Relaxed crystal structures

Pd4Te3Br4 (P-1), relaxed in HSE06+D3:
{"group": "P-1", "cell": {"a": 8.364, "b": 8.257, "c": 8.465, "alpha": 74.46, "beta": 82.76, "gamma": 87.85}, "sites": [["Pd", "2i", 0.0149, 0.0708, 0.1969], ["Pd", "2i", 0.0473, 0.2998, 0.4908], ["Pd", "2i", 0.2866, 0.9245, 0.5129], ["Pd", "2i", 0.4259, 0.3173, 0.1607], ["Te", "2i", 0.115, 0.36, 0.1826], ["Te", "2i", 0.313, 0.0187, 0.2011], ["Te", "2i", 0.3442, 0.231, 0.476], ["Br", "2i", 0.0353, 0.2288, 0.799], ["Br", "2i", 0.2442, 0.6271, 0.5177], ["Br", "2i", 0.2808, 0.8487, 0.8252], ["Br", "2i", 0.4766, 0.3862, 0.8458]]}

Pd4Te3Cl4 (P-1), relaxed in HSE06+D3:
{"group": "P-1", "cell": {"a": 8.202, "b": 8.024, "c": 8.182, "alpha": 74.79, "beta": 82.93, "gamma": 86.54}, "sites": [["Pd", "2i", 0.015, 0.0697, 0.1886], ["Pd", "2i", 0.0388, 0.3042, 0.487], ["Pd", "2i", 0.287, 0.9179, 0.5142], ["Pd", "2i", 0.4311, 0.3181, 0.1562], ["Te", "2i", 0.1144, 0.3663, 0.1702], ["Te", "2i", 0.3196, 0.0143, 0.1929], ["Te", "2i", 0.3419, 0.232, 0.479], ["Cl", "2i", 0.0307, 0.2281, 0.7906], ["Cl", "2i", 0.2474, 0.6264, 0.5196], ["Cl", "2i", 0.2752, 0.8453, 0.8229], ["Cl", "2i", 0.4825, 0.3916, 0.8465]]}

Pt4Te3I4 (P-1), relaxed in HSE06+D3:
{"group": "P-1", "cell": {"a": 8.583, "b": 8.619, "c": 8.864, "alpha": 74.5, "beta": 82.4, "gamma": 88.96}, "sites": [["Pt", "2i", 0.022, 0.0897, 0.1938], ["Pt", "2i", 0.0612, 0.3066, 0.4842], ["Pt", "2i", 0.2944, 0.9362, 0.5061], ["Pt", "2i", 0.4176, 0.3128, 0.1693], ["Te", "2i", 0.1155, 0.37, 0.1862], ["Te", "2i", 0.3092, 0.0222, 0.2071], ["Te", "2i", 0.3501, 0.2325, 0.4755], ["I", "2i", 0.0344, 0.2151, 0.7956], ["I", "2i", 0.2406, 0.6339, 0.5166], ["I", "2i", 0.2869, 0.8566, 0.8188], ["I", "2i", 0.472, 0.386, 0.8506]]}

Pd4Te3I4 (P-1), relaxed in HSE06+D3:
{"group": "P-1", "cell": {"a": 8.625, "b": 8.56, "c": 8.849, "alpha": 74.72, "beta": 82.56, "gamma": 89.31}, "sites": [["Pd", "2i", 0.014, 0.0764, 0.2059], ["Pd", "2i", 0.0603, 0.2932, 0.4966], ["Pd", "2i", 0.2866, 0.9336, 0.5094], ["Pd", "2i", 0.4213, 0.314, 0.1672], ["Te", "2i", 0.1186, 0.3547, 0.1992], ["Te", "2i", 0.3028, 0.0236, 0.2101], ["Te", "2i", 0.3495, 0.2305, 0.4723], ["I", "2i", 0.0331, 0.2252, 0.8087], ["I", "2i", 0.2345, 0.6291, 0.5196], ["I", "2i", 0.2894, 0.858, 0.8222], ["I", "2i", 0.4722, 0.3799, 0.8469]]}

Pt4Te3Br4 (P-1), relaxed in HSE06+D3:
{"group": "P-1", "cell": {"a": 8.368, "b": 8.343, "c": 8.55, "alpha": 73.64, "beta": 81.16, "gamma": 86.36}, "sites": [["Pt", "2i", 0.0271, 0.0821, 0.1885], ["Pt", "2i", 0.0422, 0.3123, 0.4785], ["Pt", "2i", 0.2923, 0.9237, 0.5125], ["Pt", "2i", 0.4205, 0.3129, 0.1645], ["Te", "2i", 0.1107, 0.3723, 0.1716], ["Te", "2i", 0.3228, 0.0141, 0.2016], ["Te", "2i", 0.3384, 0.2287, 0.4806], ["Br", "2i", 0.0189, 0.2192, 0.786], ["Br", "2i", 0.2543, 0.6264, 0.5256], ["Br", "2i", 0.274, 0.8482, 0.8234], ["Br", "2i", 0.484, 0.3941, 0.8509]]}

Pt4Te3Cl4 (P-1), relaxed in HSE06+D3:
{"group": "P-1", "cell": {"a": 8.251, "b": 8.134, "c": 8.27, "alpha": 73.25, "beta": 80.8, "gamma": 84.72}, "sites": [["Pt", "2i", 0.034, 0.0782, 0.1809], ["Pt", "2i", 0.0316, 0.3159, 0.4728], ["Pt", "2i", 0.291, 0.9152, 0.5213], ["Pt", "2i", 0.4263, 0.3125, 0.1624], ["Te", "2i", 0.113, 0.3763, 0.1572], ["Te", "2i", 0.3347, 0.0069, 0.1993], ["Te", "2i", 0.3326, 0.2281, 0.4872], ["Cl", "2i", 0.0027, 0.2203, 0.7759], ["Cl", "2i", 0.2573, 0.6238, 0.5367], ["Cl", "2i", 0.2587, 0.8454, 0.8284], ["Cl", "2i", 0.4949, 0.3995, 0.853]]}

Pt4Te3I4 (P-1), relaxed in r2SCAN+rVV10:
{"group": "P-1", "cell": {"a": 8.757, "b": 8.938, "c": 9.147, "alpha": 72.55, "beta": 82.34, "gamma": 90.42}, "sites": [["Pt", "2i", 0.0242, 0.0914, 0.199], ["Pt", "2i", 0.0724, 0.2935, 0.4882], ["Pt", "2i", 0.2886, 0.9305, 0.5058], ["Pt", "2i", 0.4166, 0.3088, 0.1726], ["Te", "2i", 0.1196, 0.3622, 0.1956], ["Te", "2i", 0.3053, 0.0243, 0.2118], ["Te", "2i", 0.3542, 0.2189, 0.4757], ["I", "2i", 0.0446, 0.203, 0.7978], ["I", "2i", 0.2237, 0.6354, 0.5127], ["I", "2i", 0.2801, 0.8413, 0.8166], ["I", "2i", 0.4707, 0.3931, 0.8547]]}

Pd4Te3Br4 (P-1), relaxed in r2SCAN+rVV10:
{"group": "P-1", "cell": {"a": 8.488, "b": 8.474, "c": 8.669, "alpha": 73.02, "beta": 82.74, "gamma": 88.79}, "sites": [["Pd", "2i", 0.015, 0.0805, 0.2014], ["Pd", "2i", 0.0589, 0.2884, 0.4969], ["Pd", "2i", 0.2829, 0.9184, 0.5112], ["Pd", "2i", 0.4257, 0.3139, 0.1636], ["Te", "2i", 0.1188, 0.3628, 0.1909], ["Te", "2i", 0.3085, 0.0205, 0.2027], ["Te", "2i", 0.3519, 0.218, 0.4783], ["Br", "2i", 0.0452, 0.2108, 0.8046], ["Br", "2i", 0.2291, 0.627, 0.5102], ["Br", "2i", 0.2782, 0.832, 0.8231], ["Br", "2i", 0.4734, 0.3927, 0.8495]]}
